Relaxed structures: P63/mmc V2GaC(0001) on Fm-3m Cu(110)

5 cells of V2GaC(0001) on 4 of Cu(110), with [1-100] along [1-10]; the film is strained by +0.1% and −1.9% in the plane and +0.7% along its normal. The learned potential PET-MAD placed the film on the substrate, for up to three pairs of terminations. DFT then relaxed up to 6 Å on each side of the interface, with the rest of the substrate held and the rest of the film rigid, and the same atoms of each slab alone.

The interface (10 C, 40 Cu, 10 Ga and 20 V atoms), relaxed in r2SCAN+rVV10:
80
Lattice="-5.0479 0 0 -2.5239 -7.1388 0 0 0 38.4" pbc="T T F"
Cu -6.306 -5.356 7.308
Cu -3.782 -5.356 7.308
Cu -3.782 -1.787 7.308
Cu -1.258 -1.787 7.308
Cu -5.044 -3.571 8.444
Cu -2.52 -3.571 8.444
Cu -5.044 -0.002 8.444
Cu -2.52 -0.002 8.444
Cu -6.305 -5.354 9.741
Cu -3.781 -5.354 9.741
Cu -3.781 -1.784 9.741
Cu -1.257 -1.784 9.741
Cu -5.046 -3.57 10.976
Cu -2.523 -3.57 10.976
Cu -5.046 0 10.976
Cu -2.523 0 10.976
Cu -6.31 -5.354 12.214
Cu -3.786 -5.354 12.214
Cu -3.786 -1.785 12.214
Cu -1.262 -1.785 12.214
Cu -5.053 -7.136 13.483
Cu -5.054 -3.572 13.484
Cu -2.532 -3.57 13.485
Cu -0.006 0 13.485
Cu -6.323 -5.351 14.743
Cu -3.796 -1.79 14.749
Cu -3.795 -5.357 14.771
Cu -1.274 -1.78 14.758
Cu -5.075 -7.134 15.981
Cu -2.534 -7.138 15.991
Cu -5.067 -3.575 15.982
Cu -2.538 -3.575 15.99
Cu -6.327 -5.344 17.295
Cu -3.807 -1.816 17.291
Cu -1.288 -1.753 17.307
Cu -3.816 -5.368 17.351
Cu -7.563 -7.136 18.45
Cu -2.534 -3.584 18.444
Cu -5.091 -3.539 18.437
Cu -2.583 -0.025 18.432
V -6.355 -5.49 20.325
V -1.335 -2.621 20.423
V -3.842 -1.232 20.381
V -3.852 -6.915 20.492
V -3.849 -4.088 20.473
C -5.55 -6.925 21.503
C -2.979 -5.498 21.506
C -5.543 -4.064 21.503
C -3.007 -2.648 21.511
C -0.47 -1.209 21.506
V -7.193 -6.918 22.616
V -4.697 -5.495 22.634
V -2.148 -4.075 22.621
V -4.683 -2.632 22.625
V -2.165 -1.217 22.631
Ga -3.828 -6.926 24.725
Ga -6.351 -5.5 24.731
Ga -3.828 -4.07 24.725
Ga -1.303 -2.644 24.729
Ga -3.826 -1.215 24.73
V -7.212 -6.925 26.823
V -4.688 -5.497 26.823
V -2.164 -4.07 26.823
V -4.688 -2.642 26.823
V -2.164 -1.214 26.823
C -5.533 -6.925 27.939
C -3.009 -5.497 27.939
C -5.533 -4.069 27.939
C -3.009 -2.642 27.939
C -0.485 -1.214 27.939
V -3.851 -6.926 29.05
V -6.375 -5.498 29.05
V -3.851 -4.07 29.05
V -1.327 -2.642 29.05
V -3.851 -1.214 29.05
Ga -7.21 -6.923 31.146
Ga -4.686 -5.495 31.146
Ga -2.162 -4.068 31.146
Ga -4.686 -2.64 31.146
Ga -2.162 -1.212 31.146

The strained slab of P63/mmc V2GaC(0001) alone (10 C, 10 Ga and 20 V atoms), relaxed in r2SCAN+rVV10:
40
Lattice="-5.0479 0 0 -2.5239 -7.1388 0 0 0 24" pbc="T T F"
V -3.854 -6.929 6.658
V -6.378 -5.501 6.658
V -3.854 -4.073 6.658
V -1.33 -2.645 6.658
V -3.854 -1.218 6.658
C -5.529 -6.927 7.697
C -3.005 -5.499 7.697
C -5.529 -4.072 7.697
C -3.005 -2.644 7.697
C -0.481 -1.216 7.697
V -7.209 -6.926 8.834
V -4.685 -5.498 8.834
V -2.161 -4.07 8.834
V -4.685 -2.642 8.834
V -2.161 -1.214 8.834
Ga -3.826 -6.932 10.942
Ga -6.35 -5.504 10.942
Ga -3.826 -4.076 10.942
Ga -1.302 -2.649 10.942
Ga -3.826 -1.221 10.942
V -7.209 -6.932 13.031
V -4.685 -5.504 13.031
V -2.161 -4.076 13.031
V -4.685 -2.648 13.031
V -2.161 -1.221 13.031
C -5.53 -6.931 14.147
C -3.006 -5.504 14.147
C -5.53 -4.076 14.147
C -3.006 -2.648 14.147
C -0.482 -1.22 14.147
V -3.848 -6.932 15.259
V -6.372 -5.504 15.259
V -3.848 -4.076 15.259
V -1.325 -2.649 15.259
V -3.848 -1.221 15.259
Ga -7.208 -6.93 17.355
Ga -4.684 -5.502 17.355
Ga -2.16 -4.074 17.355
Ga -4.684 -2.646 17.355
Ga -2.16 -1.219 17.355

The interface (10 C, 40 Cu, 10 Ga and 20 V atoms), relaxed in r2SCAN+rVV10:
80
Lattice="-5.0479 0 0 -2.5239 -7.1388 0 0 0 38.4" pbc="T T F"
Cu -6.306 -5.356 7.375
Cu -3.782 -5.356 7.375
Cu -3.782 -1.787 7.375
Cu -1.258 -1.787 7.375
Cu -5.044 -3.571 8.51
Cu -2.52 -3.571 8.51
Cu -5.044 -0.002 8.51
Cu -2.52 -0.002 8.51
Cu -6.305 -5.354 9.807
Cu -3.781 -5.354 9.807
Cu -3.781 -1.784 9.807
Cu -1.257 -1.784 9.807
Cu -5.046 -3.57 11.042
Cu -2.523 -3.57 11.042
Cu -5.046 0 11.042
Cu -2.523 0 11.042
Cu -6.31 -5.354 12.281
Cu -3.786 -5.354 12.281
Cu -3.786 -1.785 12.281
Cu -1.262 -1.785 12.281
Cu -2.518 -3.571 13.55
Cu -5.04 -0.003 13.544
Cu -5.047 -7.136 13.551
Cu -5.044 -3.567 13.55
Cu -6.299 -5.351 14.816
Cu -3.777 -5.359 14.817
Cu -3.771 -1.794 14.817
Cu -1.258 -1.776 14.817
Cu -5.026 -0.003 16.029
Cu -5.04 -7.135 16.071
Cu -5.036 -3.565 16.051
Cu -2.51 -3.576 16.057
Cu -3.758 -5.347 17.334
Cu -1.232 -1.793 17.333
Cu -6.292 -5.351 17.353
Cu -3.768 -1.788 17.351
Cu -2.534 -7.133 18.476
Cu -5.008 -3.634 18.543
Cu -2.482 -3.504 18.547
Cu -2.472 -0.009 18.566
Ga -3.798 -5.647 20.226
Ga -1.265 -1.546 20.214
Ga -6.345 -4.401 20.446
Ga -3.819 -2.803 20.457
Ga -3.87 -0.035 20.511
V -2.208 -5.737 22.485
V -4.71 -4.332 22.489
V -2.186 -2.88 22.495
V -4.734 -1.474 22.481
V -2.177 -0.037 22.477
C -5.562 -5.755 23.582
C -3.036 -4.313 23.598
C -5.559 -2.901 23.597
C -3.039 -1.46 23.583
C -0.513 -0.037 23.593
V -3.882 -5.749 24.707
V -6.401 -4.328 24.704
V -3.88 -2.89 24.702
V -1.357 -1.466 24.707
V -3.88 -0.04 24.694
Ga -2.211 -5.751 26.8
Ga -4.735 -4.324 26.8
Ga -2.211 -2.896 26.8
Ga -4.735 -1.468 26.8
Ga -2.211 -0.04 26.8
V -3.893 -5.75 28.907
V -6.417 -4.323 28.907
V -3.893 -2.895 28.907
V -1.369 -1.467 28.907
V -3.893 -0.039 28.907
C -5.574 -5.75 30.021
C -3.05 -4.323 30.021
C -5.574 -2.895 30.021
C -3.05 -1.467 30.021
C -0.526 -0.039 30.021
V -2.206 -5.753 31.081
V -4.73 -4.325 31.081
V -2.206 -2.897 31.081
V -4.73 -1.469 31.081
V -2.206 -0.042 31.081

The strained slab of P63/mmc V2GaC(0001) alone (10 C, 10 Ga and 20 V atoms), relaxed in r2SCAN+rVV10:
40
Lattice="-5.0479 0 0 -2.5239 -7.1388 0 0 0 24" pbc="T T F"
Ga -3.819 -5.748 6.651
Ga -6.344 -4.32 6.651
Ga -3.819 -2.892 6.651
Ga -1.296 -1.464 6.651
Ga -3.82 -0.037 6.651
V -2.166 -5.751 8.761
V -4.69 -4.324 8.76
V -2.166 -2.896 8.761
V -4.69 -1.468 8.76
V -2.166 -0.04 8.76
C -5.531 -5.751 9.874
C -3.007 -4.323 9.874
C -5.531 -2.895 9.874
C -3.007 -1.467 9.874
C -0.483 -0.04 9.874
V -3.849 -5.75 10.984
V -6.373 -4.323 10.984
V -3.849 -2.895 10.984
V -1.325 -1.467 10.984
V -3.849 -0.039 10.984
Ga -2.176 -5.752 13.074
Ga -4.7 -4.324 13.074
Ga -2.176 -2.896 13.074
Ga -4.7 -1.468 13.074
Ga -2.176 -0.041 13.074
V -3.858 -5.751 15.181
V -6.382 -4.323 15.181
V -3.858 -2.895 15.181
V -1.334 -1.467 15.181
V -3.858 -0.04 15.181
C -5.539 -5.751 16.295
C -3.015 -4.323 16.295
C -5.539 -2.895 16.295
C -3.015 -1.467 16.295
C -0.491 -0.04 16.295
V -2.171 -5.753 17.355
V -4.695 -4.325 17.355
V -2.171 -2.897 17.355
V -4.695 -1.47 17.355
V -2.171 -0.042 17.355
